Relaxed structures: Fm-3m CoSi2(111) on P63mc Ru7B3(0001)

4 cells of CoSi2(111) on 1 of Ru7B3(0001), with [01-1] along [11-20]; the film is strained by −0.7% and −0.7% in the plane and +0.7% along its normal. The learned potential PET-MAD placed the film on the substrate, for up to three pairs of terminations. DFT then relaxed up to 6 Å on each side of the interface, with the rest of the substrate held and the rest of the film rigid, and the same atoms of each slab alone.

The interface (15 B, 16 Co, 35 Ru and 32 Si atoms), relaxed in r2SCAN+rVV10:
98
Lattice="7.4536 0 0 -3.7268 6.455 0 0 0 35.84" pbc="T T F"
B 2.046 1.179 6.665
B 5.413 1.178 6.666
B 3.731 4.094 6.667
Ru 0.003 1.609 6.888
Ru -2.332 5.648 6.889
Ru 2.337 5.647 6.891
Ru 3.727 0.47 7.518
Ru 2.274 2.991 7.518
Ru 5.185 2.991 7.515
Ru 0.003 4.304 7.585
B 0.001 2.462 8.755
B -1.594 5.22 8.755
B 1.595 5.223 8.755
Ru 1.399 0.806 9.047
Ru 6.054 0.808 9.046
Ru 3.728 4.838 9.049
Ru 3.724 2.15 9.851
Ru -1.411 3.486 9.946
Ru 1.411 3.488 9.947
Ru -0.001 5.93 9.947
B 2.124 1.225 11.024
B 5.33 1.225 11.023
B 3.726 4.003 11.024
Ru 0 1.571 11.453
Ru -2.366 5.67 11.453
Ru 2.366 5.67 11.453
Ru -0.005 4.305 12.201
Ru 3.727 0.565 12.296
Ru 2.349 2.946 12.297
Ru 5.1 2.944 12.296
B -0.002 2.43 13.359
B -1.625 5.242 13.361
B 1.621 5.241 13.358
Ru 1.379 0.797 13.79
Ru 6.073 0.797 13.79
Ru 3.725 4.862 13.79
Ru 3.726 2.152 14.607
Ru -1.348 3.527 14.595
Ru 1.346 3.526 14.596
Ru -0.002 5.858 14.595
B 2.11 1.217 15.778
B 5.344 1.218 15.777
B 3.728 4.019 15.778
Ru 0 1.655 16.073
Ru -2.296 5.629 16.077
Ru 2.295 5.628 16.073
Ru 3.727 0.529 16.926
Ru 2.323 2.963 16.925
Ru 5.133 2.963 16.926
Ru 0.002 4.303 17.438
Si 0.005 2.056 18.411
Si -1.941 5.425 18.413
Si 1.949 5.423 18.411
Si 3.729 2.151 18.727
Co 0.002 0 19.27
Co -1.798 3.263 19.316
Co 1.803 3.264 19.317
Co 0.003 6.382 19.316
Si 1.848 1.067 20.111
Si 5.609 1.066 20.111
Si 3.727 4.323 20.11
Si 0.001 4.304 20.223
Si 0.001 0 21.601
Si -1.851 3.237 21.628
Si 1.851 3.236 21.628
Si -0.001 6.442 21.628
Co 1.862 1.077 22.381
Co 5.589 1.077 22.383
Co 3.726 4.306 22.381
Co -0.001 4.305 22.461
Si -0.001 2.143 23.187
Si 3.722 2.155 23.177
Si -1.877 5.388 23.188
Si 1.871 5.387 23.187
Si 1.869 1.074 24.703
Si 5.596 1.074 24.703
Si 0.006 4.301 24.703
Si 3.732 4.301 24.703
Co 0.005 2.147 25.487
Co 3.731 2.147 25.487
Co -1.859 5.374 25.487
Co 1.868 5.374 25.487
Si -1.858 3.226 26.274
Si 1.869 3.226 26.274
Si -3.721 6.454 26.274
Si 0.005 6.454 26.274
Si 0.006 2.149 27.783
Si 3.733 2.149 27.783
Si -1.857 5.377 27.783
Si 1.87 5.377 27.783
Co -1.856 3.224 28.579
Co 1.871 3.224 28.579
Co -3.72 6.451 28.579
Co 0.007 6.451 28.579
Si 1.868 1.073 29.206
Si 5.595 1.073 29.206
Si 0.004 4.3 29.206
Si 3.731 4.3 29.206

The strained slab of Fm-3m CoSi2(111) alone (16 Co and 32 Si atoms), relaxed in r2SCAN+rVV10:
48
Lattice="7.4536 0 0 -3.7268 6.455 0 0 0 24" pbc="T T F"
Si -0.004 2.158 6.707
Si 3.723 2.158 6.707
Si -1.868 5.385 6.707
Si 1.859 5.385 6.707
Co 3.715 0.01 7.388
Co 7.442 0.01 7.388
Co 1.852 3.237 7.388
Co 5.579 3.237 7.388
Si 1.851 1.087 8.168
Si 5.578 1.087 8.168
Si -0.013 4.314 8.168
Si 3.714 4.314 8.168
Si 3.722 0.006 9.675
Si 7.449 0.006 9.675
Si 1.859 3.234 9.675
Si 5.586 3.234 9.675
Co 1.858 1.082 10.469
Co 5.585 1.082 10.469
Co -0.005 4.31 10.469
Co 3.721 4.31 10.469
Si -0.01 2.161 11.229
Si 3.717 2.161 11.229
Si -1.873 5.388 11.229
Si 1.854 5.388 11.229
Si 1.869 1.076 12.755
Si 5.596 1.076 12.755
Si 0.006 4.303 12.755
Si 3.733 4.303 12.755
Co 0.005 2.149 13.539
Co 3.732 2.149 13.539
Co -1.858 5.377 13.539
Co 1.868 5.377 13.539
Si 0.006 0.001 14.326
Si 3.733 0.001 14.326
Si -1.858 3.228 14.326
Si 1.869 3.228 14.326
Si 0.007 2.151 15.835
Si 3.733 2.151 15.835
Si -1.857 5.379 15.835
Si 1.87 5.379 15.835
Co -1.856 3.226 16.631
Co 1.871 3.226 16.631
Co -3.719 6.454 16.631
Co 0.008 6.454 16.631
Si 1.868 1.075 17.258
Si 5.595 1.075 17.258
Si 0.005 4.302 17.258
Si 3.732 4.302 17.258

The interface (15 B, 16 Co, 35 Ru and 32 Si atoms), relaxed in r2SCAN+rVV10:
98
Lattice="7.4536 0 0 -3.7268 6.455 0 0 0 35.84" pbc="T T F"
Ru 3.722 2.145 6.763
Ru -1.298 3.55 6.835
Ru 1.302 3.549 6.835
Ru 0.004 5.793 6.835
B 2.018 1.162 7.415
B 5.436 1.162 7.409
B 3.728 4.12 7.412
Ru 0 1.593 8.089
Ru -2.344 5.653 8.089
Ru 2.346 5.654 8.091
Ru 3.727 0.63 8.975
Ru 2.413 2.906 8.977
Ru 5.037 2.905 8.975
Ru -0.006 4.303 8.993
B 0.001 2.413 10.041
B -1.639 5.246 10.046
B 1.634 5.247 10.042
Ru 1.386 0.799 10.461
Ru 6.066 0.799 10.461
Ru 3.726 4.852 10.462
Ru 3.725 2.151 11.29
Ru -1.373 3.508 11.301
Ru 1.368 3.511 11.302
Ru -0.002 5.885 11.304
B 2.106 1.216 12.4
B 5.345 1.216 12.4
B 3.725 4.02 12.401
Ru -0.002 1.583 12.855
Ru -2.351 5.659 12.851
Ru 2.353 5.662 12.855
Ru 3.725 0.548 13.623
Ru 2.338 2.951 13.619
Ru 5.114 2.953 13.623
Ru -0.001 4.303 13.657
B 0 2.476 14.805
B -1.582 5.215 14.806
B 1.582 5.216 14.806
Ru 1.361 0.784 15.175
Ru 6.091 0.786 15.177
Ru 3.728 4.884 15.176
Ru 3.727 2.15 15.947
Ru -1.49 3.443 16.004
Ru 1.49 3.442 15.997
Ru 0 6.022 16.002
B 2.181 1.259 17.114
B 5.273 1.258 17.116
B 3.727 3.936 17.114
Ru 0.002 1.742 17.452
Ru -2.22 5.586 17.453
Ru 2.217 5.58 17.453
Si 1.973 3.164 18.347
Si 3.726 0.126 18.352
Si 5.481 3.165 18.352
Co -0.001 4.304 18.796
Si -0.001 0 19.084
Co 1.893 1.094 19.204
Co 5.561 1.093 19.202
Co 3.726 4.269 19.204
Si 0 2.272 20.009
Si -1.76 5.32 20.009
Si 1.759 5.319 20.009
Si 3.727 2.151 20.06
Si 1.873 1.084 21.531
Si 5.576 1.085 21.53
Si -0.001 4.305 21.527
Si 3.725 4.292 21.531
Co -0.003 2.182 22.249
Co -1.842 5.367 22.248
Co 1.836 5.368 22.249
Co 3.723 2.154 22.304
Si 7.449 0.003 23.05
Si 3.723 0.005 23.086
Si 1.861 3.229 23.087
Si 5.585 3.23 23.086
Si 0.005 2.15 24.579
Si 3.732 2.15 24.579
Si -1.858 5.377 24.579
Si 1.869 5.377 24.579
Co -1.859 3.223 25.364
Co 1.868 3.223 25.364
Co -3.722 6.45 25.364
Co 0.004 6.45 25.364
Si 1.869 1.074 26.15
Si 5.596 1.074 26.15
Si 0.005 4.302 26.15
Si 3.732 4.302 26.15
Si -1.857 3.225 27.659
Si 1.869 3.225 27.659
Si -3.721 6.452 27.659
Si 0.006 6.452 27.659
Co 1.871 1.072 28.455
Co 5.597 1.072 28.455
Co 0.007 4.3 28.455
Co 3.734 4.3 28.455
Si 0.004 2.148 29.082
Si 3.731 2.148 29.082
Si -1.859 5.376 29.082
Si 1.868 5.376 29.082
